Relaxed structures from a DFT study of Re on Sc's site in ScAl7N8 (Cm)

They can include metastable forms and reference structures, such as a clean host or a free molecule. Learned potentials proposed many of the starting structures, and made any amorphous part.

A periodic cell (Al28N32ReSc3, charge +3, atomic moments summing to 0.9 μB), relaxed in r2SCAN:
64
Lattice="-5.0116 6.3218 5.4805 5.0116 6.3218 -5.4805 -5.0257 6.3218 -5.484" pbc="T T T"
Re -0.021 12.643 -10.943
Al 0.049 11.069 -8.159
N -0.628 9.512 -7.453
Al -2.506 9.493 -7.338
Al -2.457 12.643 -7.3
N -0.532 12.643 -7.303
N -3.14 6.322 -5.468
Al 0.016 6.322 -5.466
N 1.973 6.321 -5.459
Al -4.942 9.54 -5.518
N -3.021 9.487 -5.474
Sc -0.029 9.497 -5.491
N 2.066 9.463 -5.473
N -2.968 12.643 -5.485
Al -4.942 15.746 -5.518
N -3.02 15.8 -5.474
N -5.538 7.89 -4.606
N -5.538 17.396 -4.606
N -0.614 7.8 -4.514
Al 2.464 7.906 -4.541
Al -2.467 7.953 -4.495
N -5.601 10.932 -4.496
Al -2.47 11.098 -4.53
N -0.585 11.173 -4.457
Al -2.47 14.189 -4.53
N -5.601 14.355 -4.495
N -3.084 4.726 -2.721
Al 0.028 4.774 -2.745
N 1.949 4.759 -2.741
Al -4.962 7.895 -2.678
N -3.083 7.917 -2.721
Al 0.028 7.868 -2.745
N 1.949 7.884 -2.741
Al -4.984 11.033 -2.741
Al 0.065 11.024 -2.74
N -3.069 11.058 -2.715
N -3.069 14.229 -2.715
Al -4.984 14.255 -2.74
N -5.638 9.453 -1.973
N -0.616 6.321 -1.938
Al -7.516 9.471 -1.857
Al -7.455 12.643 -1.894
Al -2.438 3.151 -1.818
N -0.519 3.169 -1.833
Al -2.493 6.321 -1.832
Al -2.437 9.492 -1.819
N -0.519 9.473 -1.833
N -5.559 12.643 -1.822
Al -2.593 12.643 -1.827
N -0.6 12.643 -1.767
Al -4.964 6.321 0.046
N -3.015 6.322 0.02
Sc -0.018 6.321 0.011
Sc -5.04 9.467 -0.01
N -2.945 9.501 0.007
Al -2.458 4.719 0.938
Al -2.458 7.924 0.938
Al -2.547 11.058 0.939
N -5.596 7.792 1.024
Al -7.479 11.012 0.986
N -5.626 11.165 0.966
Al -4.947 7.941 2.741
N -3.067 4.752 2.763
N -3.067 7.89 2.764

A periodic cell (Al28N32ReSc3, charge -2), relaxed in r2SCAN:
64
Lattice="-5.0116 6.3218 5.4805 5.0116 6.3218 -5.4805 -5.0257 6.3218 -5.484" pbc="T T T"
Al 0.017 11.09 -8.281
N -0.631 9.496 -7.439
Al -2.509 9.479 -7.327
Al -2.443 12.624 -7.283
N -0.524 12.624 -7.253
Al -2.507 15.767 -7.327
Re -4.295 6.302 -5.461
Al -0.186 6.3 -5.453
N 1.785 6.301 -5.451
Al -4.982 9.328 -5.45
N 2.031 9.434 -5.466
N -3.006 9.513 -5.454
Sc -0.036 9.498 -5.47
Sc -5.044 12.624 -5.453
N -2.967 12.622 -5.458
N -3.005 15.735 -5.455
Al -4.981 15.92 -5.449
Al 2.51 7.819 -4.557
N -5.673 7.842 -4.536
Al -2.486 7.938 -4.482
N -5.596 10.889 -4.52
Al -2.461 11.082 -4.498
Al -2.461 14.165 -4.5
N -5.595 14.357 -4.52
N -5.675 17.405 -4.535
N -0.591 7.856 -4.44
N -0.578 11.16 -4.416
Al -4.993 7.835 -2.801
Al -4.987 10.996 -2.754
Al -4.989 14.25 -2.753
N -3.073 4.68 -2.66
Al 0.033 4.719 -2.7
N 1.931 4.75 -2.701
N -3.071 7.923 -2.661
Al 0.033 7.882 -2.699
N 1.931 7.854 -2.703
N -3.087 11.031 -2.703
N -3.089 14.215 -2.706
Al 0.026 11.113 -2.603
N -5.64 9.429 -1.96
N -0.622 6.3 -1.917
Al -7.459 12.623 -1.937
N -5.541 12.622 -1.926
Al -2.441 3.114 -1.787
N -0.527 3.132 -1.794
Al -2.508 6.301 -1.826
Al -2.438 9.488 -1.786
N -0.524 9.471 -1.793
N -0.69 12.624 -1.762
Al -2.549 12.624 -1.747
N -3.004 6.301 0.039
Sc -5.047 9.427 0.011
N -2.98 9.489 0.015
N -7.442 12.625 -0.036
Al -4.967 6.301 0.077
Al -2.453 4.661 0.933
Al -2.452 7.94 0.935
Al -2.503 11.104 0.925
Al -7.501 10.989 0.999
N -5.606 11.068 1.041
N -5.59 7.764 1.064
N -3.064 4.702 2.722
N -3.065 7.9 2.722
Al -4.986 7.812 2.877

A periodic cell (Al28N32ReSc3, charge -2, atomic moments summing to 1.6 μB), relaxed in r2SCAN:
64
Lattice="-5.0116 6.3218 5.4805 5.0116 6.3218 -5.4805 -5.0257 6.3218 -5.484" pbc="T T T"
Al 0.025 11.091 -8.251
N -0.626 9.49 -7.435
Al -2.509 9.474 -7.321
Al -2.449 12.624 -7.273
Al -2.508 15.773 -7.321
N -0.529 12.623 -7.235
N 1.798 6.301 -5.463
N 2.033 9.432 -5.463
N -3.007 9.487 -5.451
Sc -0.041 9.476 -5.467
N -3.007 15.758 -5.452
Re -4.434 6.3 -5.391
Al -4.979 9.302 -5.446
Sc -5.042 12.623 -5.441
N -2.964 12.623 -5.446
Al -4.979 15.945 -5.445
N -5.71 7.835 -4.483
Al 2.481 7.819 -4.537
Al -2.513 7.872 -4.508
N -5.587 10.874 -4.523
Al -2.456 11.066 -4.505
Al -2.456 14.18 -4.506
N -5.587 14.371 -4.522
N -5.71 17.411 -4.482
N -0.602 7.836 -4.437
N -0.572 11.148 -4.437
Al -4.986 7.833 -2.771
Al -4.965 10.99 -2.762
Al -4.965 14.257 -2.761
N -3.066 4.687 -2.656
Al 0.018 4.725 -2.691
N 1.915 4.748 -2.686
N -3.065 7.916 -2.656
Al 0.019 7.879 -2.691
N 1.915 7.856 -2.687
N -3.066 11.027 -2.706
N -3.067 14.219 -2.707
Al 0.036 11.098 -2.639
N -5.636 9.435 -1.956
Al -7.401 12.624 -1.964
N -5.497 12.623 -1.953
N -0.626 6.302 -1.898
Al -2.432 3.118 -1.789
N -0.523 3.124 -1.794
Al -2.506 6.301 -1.816
Al -2.431 9.484 -1.788
N -0.522 9.48 -1.793
Al -2.515 12.623 -1.762
N -0.643 12.624 -1.836
N -7.478 12.623 -0.139
N -2.998 6.301 0.048
Sc -5.053 9.448 0.013
N -2.979 9.492 0.017
Al -5.195 12.623 0.014
Al -4.963 6.301 0.078
Al -2.445 4.657 0.934
Al -2.445 7.945 0.935
Al -2.531 11.105 0.944
N -5.583 7.776 1.043
Al -7.525 11.051 0.973
N -5.614 11.088 1.044
N -3.056 4.712 2.725
N -3.056 7.892 2.726
Al -4.976 7.827 2.841

A periodic cell (Al56N64ReSc7, charge +4), relaxed in r2SCAN:
128
Lattice="-10.0372 -6.3218 -0.0035 10.0372 -6.3218 0.0035 0.0141 -6.3218 10.9645" pbc="T T T"
Re -0.008 -12.643 0.01
N -2.926 -9.499 0.008
N 1.971 -9.49 0.014
N -8.207 -6.322 -0.001
Al -4.96 -6.322 0.026
N -3.024 -6.322 0.021
Sc -0.007 -6.322 0.011
N 2.072 -6.322 0
Al 4.975 -6.322 0.025
N 6.968 -6.322 0.023
N 1.972 -3.153 0.013
N -2.926 -3.144 0.008
Al -2.619 -11.064 0.948
N -0.539 -11.129 0.894
N -0.538 -1.515 0.893
Al 2.563 -10.977 1.01
Al -7.473 -7.988 1.007
N -0.577 -8.032 0.986
Al -2.462 -7.917 0.955
Al 2.556 -7.876 0.959
Al 7.419 -7.901 0.951
N -5.644 -7.784 0.975
N 4.444 -7.829 0.985
N -5.645 -4.859 0.974
Al 2.557 -4.767 0.959
N 4.445 -4.814 0.985
Al -2.461 -4.726 0.955
N -0.576 -4.612 0.986
N -3.088 -7.889 2.746
N -3.088 -4.754 2.745
Al 0.051 -14.224 2.846
Al -5.007 -11.078 2.76
N -3.076 -11.084 2.753
Al 0.051 -11.063 2.846
N 1.92 -11.052 2.758
N -8.117 -7.913 2.755
Al -4.993 -7.877 2.752
Al 0.04 -7.92 2.751
N 1.941 -7.919 2.757
Al 5.03 -7.886 2.763
N 6.961 -7.882 2.756
Al -4.993 -4.765 2.751
Al 0.04 -4.723 2.751
N 1.941 -4.724 2.757
N -0.641 -9.502 3.503
N -5.652 -6.321 3.538
N 4.389 -6.322 3.546
N -0.641 -3.142 3.503
Al -2.531 -9.477 3.638
Al 7.506 -9.489 3.641
Al 2.506 -6.322 3.647
Al -2.46 -12.644 3.678
N -0.536 -12.644 3.662
Al 2.523 -12.643 3.66
Al -7.456 -9.499 3.676
N -5.544 -9.477 3.66
Al 2.581 -9.466 3.679
N 4.494 -9.488 3.663
Al -2.447 -6.322 3.655
N -0.523 -6.322 3.662
N -2.952 -12.643 5.487
Al 0.04 -12.644 5.535
N 1.983 -12.644 5.495
Sc 5.011 -12.644 5.482
N -8.004 -9.482 5.48
Al -4.976 -9.48 5.512
N -3.015 -9.479 5.497
Sc -0.04 -9.467 5.474
N 2.033 -9.483 5.482
Al 5.061 -9.485 5.515
N 7.022 -9.486 5.5
Sc 9.998 -9.498 5.478
N -2.951 -6.322 5.478
Al 0.042 -6.321 5.515
N 1.986 -6.322 5.504
Sc 5.011 -6.322 5.487
Al -2.467 -14.208 6.428
Al 2.551 -14.24 6.424
Al -2.467 -11.078 6.429
Al 7.558 -11.085 6.427
Al -7.478 -11.041 6.4
Al 2.551 -11.046 6.423
Al -2.479 -7.88 6.424
Al 2.559 -7.924 6.403
N -0.578 -14.141 6.468
N -0.577 -11.146 6.468
N -5.603 -10.966 6.474
N 4.436 -10.966 6.47
N -5.601 -7.999 6.467
N 4.434 -7.999 6.477
N -0.59 -7.784 6.514
N -0.59 -4.858 6.514
Al 0.073 -17.31 8.204
N -3.074 -14.234 8.246
Al 0.047 -14.186 8.218
N 1.948 -14.213 8.243
N -8.095 -11.076 8.244
N -3.074 -11.053 8.246
Al 0.047 -11.101 8.218
N 1.949 -11.075 8.242
Al -4.976 -11.04 8.224
Al 5.042 -11.039 8.221
Al 0.074 -7.977 8.203
Al -4.995 -7.927 8.218
N -3.061 -7.914 8.25
N 1.943 -7.89 8.247
Al 5.061 -7.926 8.227
N 6.976 -11.051 8.253
Al -7.421 -12.644 9.013
N -0.607 -12.643 9.045
N -5.63 -9.484 9.034
N 4.408 -9.482 9.038
Al -2.439 -15.793 9.133
N -0.517 -15.8 9.144
Al 2.539 -15.79 9.114
Al -2.493 -12.644 9.124
Al 2.589 -12.644 9.132
N 4.519 -12.644 9.139
Al 7.364 -12.643 9.141
Al -2.438 -9.493 9.133
N -0.517 -9.486 9.143
Al 2.54 -9.498 9.114
N -5.558 -12.644 9.165
N -0.556 -6.322 9.229
Al 0.08 -15.733 10.925
Al 0.081 -9.555 10.925
Sc -5.004 -15.784 10.955
Sc -5.004 -9.503 10.955

A periodic cell (Al56N64ReSc7, charge +2, atomic moments summing to 1.8 μB), relaxed in r2SCAN:
128
Lattice="-10.0372 -6.3218 -0.0035 10.0372 -6.3218 0.0035 0.0141 -6.3218 10.9645" pbc="T T T"
Sc -5.023 -9.467 -0.003
N -2.94 -9.491 0.001
N 1.989 -9.484 0.014
N -8.126 -6.322 0.002
Al -4.966 -6.322 0.026
N -3.022 -6.322 0.016
Sc -0.003 -6.322 0.011
Al 5.026 -6.322 0.026
N 7.019 -6.321 0.018
N -2.94 -3.153 0.001
N 1.989 -3.159 0.014
Al -2.525 -11.05 0.948
N -0.552 -11.045 0.942
Al -2.46 -7.92 0.947
Al 2.561 -4.762 0.95
Al -2.46 -4.724 0.947
N -0.554 -1.599 0.941
Al 2.54 -11.048 0.966
N -0.575 -8.02 0.985
Al -7.497 -7.917 0.963
Al 2.561 -7.881 0.95
Al 7.511 -7.915 0.951
N -5.633 -7.79 0.978
N 4.448 -7.816 0.986
N -5.633 -4.853 0.977
N 4.448 -4.827 0.985
N -0.575 -4.623 0.985
Al -4.99 -7.878 2.744
N -3.08 -7.889 2.747
Al 0.044 -7.922 2.747
Al -4.99 -4.765 2.743
N -3.08 -4.754 2.747
Al 0.044 -4.721 2.747
Al -4.991 -11.081 2.751
N -3.073 -11.08 2.751
Al 0.054 -11.056 2.792
N 1.938 -11.05 2.759
Al -9.984 -7.909 2.789
N -8.099 -7.916 2.755
N 1.948 -7.918 2.754
Al 5.046 -7.884 2.755
N 6.964 -7.885 2.755
N 1.948 -4.726 2.754
N -0.629 -9.495 3.517
N -5.645 -6.322 3.54
N 4.395 -6.322 3.545
N -0.629 -3.149 3.517
Al -2.517 -9.481 3.638
Al 7.521 -9.485 3.641
Al 2.512 -6.322 3.643
Al -2.44 -12.644 3.663
N -0.52 -12.643 3.657
Al 2.52 -12.644 3.651
Al -7.452 -9.49 3.664
N -5.537 -9.479 3.656
Al 2.585 -9.475 3.667
N 4.501 -9.486 3.659
Al -2.442 -6.322 3.656
N -0.52 -6.322 3.658
N -2.945 -12.644 5.479
Al 0.044 -12.644 5.519
N 1.992 -12.644 5.498
Sc 5.019 -12.643 5.48
N -7.981 -9.482 5.48
Al -4.974 -9.482 5.507
N -3.016 -9.482 5.497
Sc -0.018 -9.47 5.472
N 2.056 -9.483 5.483
Al 5.063 -9.483 5.51
N 7.021 -9.483 5.5
N -2.944 -6.322 5.481
Al 0.048 -6.322 5.51
N 1.996 -6.322 5.499
Sc 5.018 -6.322 5.482
Sc -0.018 -3.173 5.472
Al -2.456 -14.207 6.426
Al 2.562 -14.24 6.426
Al -2.456 -11.08 6.427
Al 7.575 -11.079 6.427
Al -7.473 -11.046 6.414
Al 2.561 -11.047 6.426
Al -2.462 -7.886 6.424
Al 2.564 -7.919 6.418
N -0.569 -14.138 6.467
N -0.568 -11.149 6.466
N -5.593 -10.968 6.471
N 4.446 -10.967 6.47
N -5.591 -7.998 6.467
N 4.444 -7.997 6.474
N -0.576 -7.794 6.495
N -0.576 -4.849 6.495
Al -4.979 -14.242 8.229
N -3.071 -14.237 8.241
Al 0.048 -14.197 8.224
N 1.953 -14.21 8.24
N -8.084 -11.075 8.24
N -3.071 -11.051 8.241
Al 0.048 -11.09 8.223
N 1.952 -11.078 8.24
N 6.975 -11.051 8.244
Al -9.968 -11.035 8.215
Al -4.979 -11.046 8.229
Al 5.055 -11.042 8.226
Al -4.982 -7.923 8.223
N -3.062 -7.914 8.241
Al 0.069 -7.931 8.219
N 1.953 -7.891 8.243
N -0.605 -12.644 9.038
N -5.627 -9.482 9.03
N 4.41 -9.483 9.034
Al -2.428 -15.8 9.135
N -0.507 -15.805 9.145
Al 2.534 -15.796 9.118
Al -7.453 -12.644 9.1
Al -2.491 -12.644 9.119
Al 2.597 -12.644 9.135
N 4.522 -12.644 9.145
Al 7.471 -12.644 9.125
Al -2.428 -9.488 9.135
N -0.507 -9.483 9.145
Al 2.534 -9.492 9.118
N -0.586 -6.322 9.118
N -5.554 -12.644 9.161
Al 0.079 -15.772 10.956
N 2.085 -12.644 10.961
Re 9.983 -12.643 10.965
Sc -5.009 -9.498 10.961
Al 0.079 -9.515 10.956

A periodic cell (Al56N64ReSc7), relaxed in r2SCAN:
128
Lattice="-10.0372 -6.3218 -0.0035 10.0372 -6.3218 0.0035 0.0141 -6.3218 10.9645" pbc="T T T"
Sc -5.041 -9.466 0.002
Al 0.076 -9.465 0.015
N 2.004 -9.47 0.011
N -8.178 -6.321 0.011
Al -4.991 -6.322 0.03
N -3.037 -6.322 0.015
Sc -0.002 -6.322 0
Al 5.072 -6.322 0.026
N 7.05 -6.322 0.009
Re 9.663 -6.322 0.006
Sc -5.04 -3.176 0.003
Al 0.076 -3.179 0.015
N 2.004 -3.174 0.011
Al 2.48 -11.104 0.934
Al -2.449 -11.037 0.946
Al -7.557 -7.861 0.93
Al -2.463 -7.918 0.939
Al 2.569 -7.883 0.945
Al 2.569 -4.761 0.946
Al -2.463 -4.725 0.939
N -0.556 -10.928 1.005
N -0.579 -8.001 0.983
Al 7.588 -7.928 0.951
N -5.652 -7.79 0.981
N 4.454 -7.805 0.987
N -5.652 -4.853 0.98
N 4.455 -4.838 0.986
N -0.579 -4.643 0.984
N -0.557 -1.716 1.005
Al -4.976 -11.084 2.745
Al -5.002 -7.881 2.736
N -3.086 -7.89 2.746
Al 0.039 -7.922 2.743
Al 5.061 -7.881 2.749
Al -5.003 -4.763 2.736
N -3.086 -4.755 2.745
Al 0.039 -4.721 2.743
N -3.071 -11.08 2.753
Al 0.064 -11.045 2.766
N 1.952 -11.047 2.773
Al -9.973 -7.921 2.763
N -8.085 -7.919 2.769
N 1.948 -7.916 2.755
N 6.966 -7.886 2.757
N 1.948 -4.728 2.755
N -0.624 -9.484 3.538
N 4.399 -6.322 3.546
N -0.624 -3.16 3.538
Al 2.519 -12.644 3.647
Al -2.51 -9.483 3.635
Al 7.528 -9.483 3.639
N -5.638 -6.322 3.55
Al -2.438 -6.322 3.649
Al 2.517 -6.322 3.642
Al -2.427 -12.644 3.65
N -0.51 -12.644 3.658
Al -7.446 -9.486 3.657
N -5.53 -9.486 3.658
Al 2.591 -9.48 3.66
N 4.507 -9.48 3.661
N -0.516 -6.322 3.659
N -2.939 -12.644 5.476
Al 0.043 -12.644 5.513
N 1.996 -12.644 5.502
N -7.965 -9.485 5.48
Al -4.973 -9.485 5.508
N -3.019 -9.483 5.495
Sc -0.001 -9.479 5.478
N 2.073 -9.48 5.483
Al 5.064 -9.481 5.512
N 7.018 -9.483 5.498
Sc -5.011 -6.322 5.48
N -2.939 -6.322 5.477
Al 0.044 -6.322 5.513
N 1.997 -6.322 5.498
Sc 5.025 -6.322 5.479
Sc -0.001 -3.164 5.478
Al -2.46 -14.208 6.428
Al 2.564 -14.24 6.427
Al -7.47 -11.05 6.426
Al -2.46 -11.079 6.428
Al 7.583 -11.077 6.429
Al 2.564 -11.047 6.427
Al -2.455 -7.888 6.425
Al 2.567 -7.915 6.429
N -0.573 -14.132 6.472
N -0.573 -11.155 6.471
N -5.588 -10.971 6.47
N 4.447 -10.968 6.472
N -5.59 -7.997 6.468
N 4.45 -7.993 6.473
N -0.571 -7.807 6.479
N -0.571 -4.837 6.479
Al -4.992 -14.234 8.237
N -3.076 -14.234 8.241
Al 0.045 -14.203 8.23
N 1.954 -14.208 8.239
Al -9.966 -11.065 8.225
N -8.078 -11.07 8.234
Al -4.992 -11.053 8.238
N -3.076 -11.054 8.241
Al 0.045 -11.084 8.229
N 1.954 -11.079 8.239
Al 5.064 -11.041 8.231
N 6.969 -11.045 8.236
Al -4.973 -7.924 8.227
N -3.068 -7.921 8.233
Al 0.071 -7.9 8.228
N 1.959 -7.895 8.238
N -0.614 -12.644 9.03
N -5.629 -9.48 9.027
N 4.409 -9.484 9.03
N -0.613 -6.322 8.992
Al -2.43 -15.805 9.142
N -0.507 -15.804 9.146
Al 2.53 -15.802 9.122
Al -2.499 -12.644 9.125
Al 2.6 -12.644 9.142
N 4.521 -12.644 9.146
Al 7.535 -12.644 9.105
Al -2.43 -9.483 9.142
N -0.507 -9.483 9.146
Al 2.53 -9.486 9.122
Al -7.519 -12.643 9.18
N -5.573 -12.643 9.166
N -2.948 -15.802 10.962
N 2.086 -12.644 10.964
N -2.948 -9.485 10.962

A periodic cell (Al56N64ReSc7, charge -2), relaxed in r2SCAN:
128
Lattice="-10.0372 -6.3218 -0.0035 10.0372 -6.3218 0.0035 0.0141 -6.3218 10.9645" pbc="T T T"
Al 0.029 -9.597 0.016
N 1.998 -9.438 0.01
Al -5.191 -6.322 0.018
N -3.064 -6.322 0.015
Sc -0.048 -6.322 0.003
Al 5.002 -6.322 0.031
N 6.891 -6.322 0.013
N 1.999 -3.206 0.009
Al 0.029 -3.047 0.016
Al -2.454 -11.108 0.905
N -0.615 -11.092 0.923
Al -2.485 -7.926 0.926
Al 2.526 -7.875 0.945
Al 7.584 -7.858 0.909
Al 2.527 -4.768 0.945
Al -2.485 -4.718 0.927
N -0.615 -1.552 0.923
Al 2.54 -11.008 0.982
Al -7.497 -7.958 0.979
N -0.589 -8.038 0.968
N -5.581 -7.87 1.022
N 4.4 -7.802 1.001
N -5.58 -4.773 1.022
N 4.401 -4.842 1
N -0.589 -4.606 0.969
N -3.088 -11.086 2.745
Al 0.047 -11.111 2.655
Al -9.991 -7.855 2.652
Al 0.02 -7.943 2.73
Al 5.049 -7.88 2.743
N 6.949 -7.88 2.749
Al 5.049 -4.764 2.743
Al 0.02 -4.701 2.731
N 1.964 -11.025 2.801
N -8.074 -7.941 2.798
Al -4.966 -7.895 2.757
N -3.062 -7.892 2.762
N 1.931 -7.915 2.761
N -3.062 -4.753 2.762
Al -4.966 -4.749 2.757
N 1.931 -4.729 2.761
N -0.609 -9.522 3.517
N -5.623 -6.322 3.547
N 4.383 -6.322 3.546
N -0.61 -3.123 3.518
Al -2.421 -12.644 3.639
Al 2.523 -12.644 3.637
Al -2.488 -9.501 3.618
Al 7.55 -9.466 3.622
Al 2.498 -6.322 3.636
N -0.511 -12.644 3.667
Al -7.452 -9.493 3.667
N -5.53 -9.492 3.67
Al 2.585 -9.473 3.671
N 4.507 -9.474 3.674
Al -2.425 -6.322 3.658
N -0.511 -6.322 3.663
N -2.934 -12.643 5.474
Al 0.051 -12.644 5.495
N 2.006 -12.643 5.499
N -7.97 -9.481 5.476
Al -4.957 -9.478 5.501
N -3.001 -9.477 5.492
Sc -0.009 -9.471 5.472
N 2.066 -9.484 5.479
Al 5.08 -9.487 5.505
N 7.036 -9.488 5.495
Sc -5.01 -6.321 5.482
N -2.937 -6.322 5.486
Al 0.044 -6.322 5.535
N 2.002 -6.322 5.491
Sc 5.031 -6.322 5.47
Sc -0.009 -3.172 5.473
Al -2.443 -14.209 6.422
Al 2.556 -14.241 6.425
Al -2.443 -11.078 6.423
Al -7.469 -11.036 6.4
N -5.58 -10.962 6.445
Al 2.555 -11.046 6.425
N 4.457 -8.003 6.448
Al -2.438 -7.88 6.448
Al 2.567 -7.929 6.404
N -0.562 -14.131 6.463
N -0.562 -11.156 6.463
Al 7.599 -11.085 6.451
N 4.444 -10.967 6.467
N -5.593 -7.998 6.464
N -0.56 -7.801 6.514
N -0.56 -4.842 6.514
N -3.059 -14.249 8.226
Al 0.031 -14.214 8.234
N 1.941 -14.21 8.232
N -8.072 -11.052 8.181
Al 0.031 -11.073 8.234
N 1.941 -11.077 8.232
N 6.953 -11.058 8.245
Al -4.964 -11.035 8.207
N -3.058 -11.038 8.227
Al 5.053 -11.05 8.233
Al -4.985 -7.916 8.229
N -3.084 -7.908 8.242
N 1.966 -7.913 8.185
Al 5.073 -7.931 8.21
Al -9.989 -11.132 8.33
Al 0.049 -7.833 8.334
Al -7.442 -12.643 9.021
N -0.631 -12.644 9.021
N -5.638 -9.484 9.012
N 4.399 -9.481 9.016
Al -2.424 -15.818 9.141
N -0.514 -15.803 9.137
Al 2.514 -15.807 9.119
N -5.499 -12.644 9.054
Al -2.529 -12.644 9.134
Al 2.561 -12.644 9.136
N 4.469 -12.643 9.139
Al -2.424 -9.469 9.142
N -0.514 -9.484 9.138
Al 2.515 -9.48 9.119
Al 7.549 -12.644 9.188
N -0.647 -6.322 9.168
N -7.417 -12.643 10.917
N -2.953 -15.823 10.956
Sc 5.022 -15.781 10.96
Re -9.292 -12.644 10.957
N 2.049 -12.644 10.961
N -2.953 -9.465 10.957
Sc 5.022 -9.507 10.96

A periodic cell (Al56N64ReSc7, charge -1, atomic moments summing to 4 μB), relaxed in r2SCAN:
128
Lattice="-10.0372 -6.3218 -0.0035 10.0372 -6.3218 0.0035 0.0141 -6.3218 10.9645" pbc="T T T"
Al 0.035 -9.545 0.014
N 1.997 -9.483 0.02
N -7.732 -6.322 0.003
Al -4.994 -6.322 0.027
N -3.025 -6.322 0.015
Sc -0.031 -6.322 0
N 2.047 -6.322 0.001
Al 5.003 -6.322 0.034
N 6.917 -6.322 0.019
N 1.996 -3.16 0.02
Al 0.034 -3.099 0.014
Al -2.487 -11.077 0.927
Al -2.463 -7.929 0.938
Al 2.532 -7.889 0.949
Al 7.551 -7.889 0.931
Al 2.531 -4.754 0.949
Al -2.463 -4.714 0.938
Al 2.583 -11.065 0.957
N -0.637 -10.983 0.992
N -0.577 -8.019 0.976
Al -7.454 -7.901 0.954
N -5.561 -7.826 0.999
N 4.409 -7.808 1.001
N -5.561 -4.818 0.999
N 4.409 -4.835 1
N -0.577 -4.624 0.977
N -0.637 -1.661 0.992
Al 0.038 -11.08 2.713
Al -9.999 -7.886 2.711
Al 0.025 -7.934 2.739
Al 0.025 -4.71 2.74
N -3.092 -11.084 2.755
N 1.954 -11.046 2.759
N -8.083 -7.92 2.755
Al -4.967 -7.889 2.754
N -3.061 -7.893 2.76
N 1.933 -7.919 2.763
Al 5.041 -7.882 2.752
N 6.945 -7.882 2.759
Al -4.967 -4.755 2.754
N -3.061 -4.752 2.76
Al 5.041 -4.762 2.751
N 1.933 -4.725 2.762
N -0.616 -9.503 3.539
N -5.628 -6.322 3.546
N 4.38 -6.322 3.55
N -0.616 -3.142 3.54
Al 2.521 -12.644 3.635
Al -2.497 -9.496 3.634
Al 7.54 -9.471 3.638
Al 2.497 -6.322 3.642
Al -2.437 -12.644 3.655
N -0.523 -12.644 3.673
Al -7.455 -9.482 3.657
N -5.535 -9.483 3.666
Al 2.582 -9.484 3.66
N 4.502 -9.482 3.669
Al -2.424 -6.322 3.657
N -0.511 -6.322 3.664
N -2.946 -12.644 5.482
Al 0.039 -12.644 5.508
N 1.995 -12.644 5.494
N -7.966 -9.481 5.477
Al -4.971 -9.48 5.507
N -3.016 -9.479 5.497
Sc -0.003 -9.483 5.482
N 2.071 -9.485 5.48
Al 5.066 -9.485 5.511
N 7.022 -9.487 5.501
Sc 10.035 -9.483 5.486
Sc -5.01 -6.322 5.483
N -2.937 -6.322 5.482
Al 0.038 -6.322 5.528
N 1.994 -6.322 5.5
Sc 5.02 -6.322 5.479
Al -2.457 -14.21 6.426
Al 2.553 -14.239 6.429
Al -2.457 -11.077 6.426
Al 7.587 -11.083 6.446
Al -7.478 -11.045 6.42
Al 2.553 -11.049 6.428
Al -2.451 -7.883 6.442
Al 2.559 -7.92 6.424
N -0.576 -14.128 6.471
N -0.576 -11.159 6.47
N -5.591 -10.967 6.461
N 4.436 -10.97 6.467
N -5.601 -7.995 6.463
N 4.446 -7.999 6.465
N -0.567 -7.81 6.494
N -0.567 -4.833 6.495
N -3.068 -14.241 8.233
Al 0.032 -14.208 8.233
N 1.941 -14.214 8.241
N -8.078 -11.08 8.224
Al 0.032 -11.079 8.233
N 1.941 -11.074 8.24
Al -4.974 -11.041 8.221
N -3.068 -11.046 8.233
Al 5.043 -11.043 8.229
N 6.943 -11.045 8.243
Al -4.994 -7.922 8.225
N -3.094 -7.921 8.239
N 1.959 -7.886 8.227
Al 5.063 -7.924 8.225
Al -9.994 -11.102 8.287
Al 0.043 -7.863 8.29
N -0.624 -12.644 9.023
N -5.642 -9.485 9.019
N 4.395 -9.48 9.023
N -0.704 -6.322 9.022
Al -2.433 -15.808 9.139
N -0.522 -15.796 9.137
Al 2.514 -15.814 9.125
Al -7.426 -12.644 9.121
N -5.5 -12.643 9.122
Al -2.508 -12.644 9.122
Al 2.57 -12.644 9.14
N 4.481 -12.644 9.14
Al -2.433 -9.479 9.139
N -0.522 -9.491 9.136
Al 2.514 -9.474 9.125
Al 7.491 -12.644 9.152
Re -9.782 -12.643 10.919
N -2.954 -15.811 10.957
Sc 5.018 -15.79 10.961
N -2.954 -9.476 10.957
Sc 5.018 -9.497 10.961
